Relaxed structures: P63/mmc Pm(0001) on Fm-3m PbSe(100)

5 cells of Pm(0001) on 3 of PbSe(100), with [1-100] along [001]; the film is strained by +0.7% and −3.1% in the plane and +1.8% along its normal. The learned potential PET-MAD placed the film on the substrate, for up to three pairs of terminations. DFT then relaxed up to 6 Å on each side of the interface, with the rest of the substrate held and the rest of the film rigid, and the same atoms of each slab alone.

The interface (Pb24Pm20Se24), relaxed in r2SCAN+rVV10:
68
Lattice="4.3452 4.3452 0 -8.6904 4.3452 0 0 0 48" pbc="T T F"
Pb -2.178 2.171 7.304
Pb 2.167 2.171 7.304
Se -4.348 4.338 7.284
Se -0.003 4.338 7.284
Pb -2.178 6.516 7.304
Se -4.348 8.683 7.284
Se -2.177 2.169 10.189
Se 2.168 2.169 10.189
Pb -4.349 4.345 10.181
Pb -0.004 4.345 10.181
Pb 4.342 4.345 10.181
Se -2.177 6.514 10.189
Se 0 0 13.39
Pb -2.173 2.173 13.39
Pb 2.173 2.173 13.39
Se -4.345 4.345 13.39
Se 0 4.345 13.39
Pb -2.173 6.518 13.39
Pb 0 0 16.463
Se -2.173 2.173 16.463
Se 2.173 2.173 16.463
Pb -4.345 4.345 16.463
Pb 0 4.345 16.463
Se -2.173 6.518 16.463
Se 0 0 19.535
Pb -2.173 2.173 19.535
Pb 2.173 2.173 19.535
Se -4.345 4.345 19.535
Se 0 4.345 19.535
Pb -2.173 6.518 19.535
Pb 0 0 22.608
Se -2.173 2.173 22.608
Se 2.173 2.173 22.608
Pb -4.345 4.345 22.608
Pb 0 4.345 22.608
Se -2.173 6.518 22.608
Pb -2.251 6.571 25.547
Se 0.012 0.03 25.605
Pb -2.265 2.186 25.589
Pb 2.1 2.229 25.565
Se -4.334 4.388 25.589
Se 0.014 4.383 25.593
Pb -6.362 5.03 28.593
Pb -1.953 4.973 28.553
Pb 2.282 5.057 28.71
Se -4.323 2.71 29.255
Se -4.148 6.885 29.282
Se 0.276 2.84 29.378
Pm 2.54 2.665 31.469
Pm -3.624 4.498 31.479
Pm -0.019 5.13 31.493
Pm -2.516 7.742 31.56
Pm -0.932 1.683 31.803
Pm 1.168 1.194 34.492
Pm -4.911 2.914 34.486
Pm -1.506 3.841 34.48
Pm -4.112 6.445 34.476
Pm 1.951 4.629 34.562
Pm -0.883 1.849 37.481
Pm 2.594 2.719 37.481
Pm -6.966 3.587 37.481
Pm -3.49 4.457 37.481
Pm -0.013 5.326 37.481
Pm -2.914 2.452 40.326
Pm 0.562 3.321 40.326
Pm 4.038 4.19 40.326
Pm -5.521 5.059 40.326
Pm -2.045 5.928 40.326

The strained slab of P63/mmc Pm(0001) alone (Pm20), relaxed in r2SCAN+rVV10:
20
Lattice="4.3452 4.3452 0 -8.6904 4.3452 0 0 0 22.4" pbc="T T F"
Pm -1.162 1.783 6.931
Pm 2.305 2.648 6.998
Pm -3.786 4.358 7.026
Pm -0.329 5.259 7.013
Pm -2.906 7.864 6.997
Pm 0.832 1.222 9.742
Pm -5.254 2.968 9.791
Pm -1.752 3.812 9.765
Pm 1.708 4.704 9.759
Pm -4.368 6.434 9.773
Pm -0.321 2.67 12.783
Pm 3.155 3.539 12.783
Pm -6.404 4.408 12.783
Pm -2.928 5.277 12.783
Pm 0.548 6.146 12.783
Pm 0.255 0.665 15.628
Pm -2.352 3.273 15.628
Pm 1.124 4.142 15.628
Pm -4.959 5.88 15.628
Pm -1.483 6.749 15.628
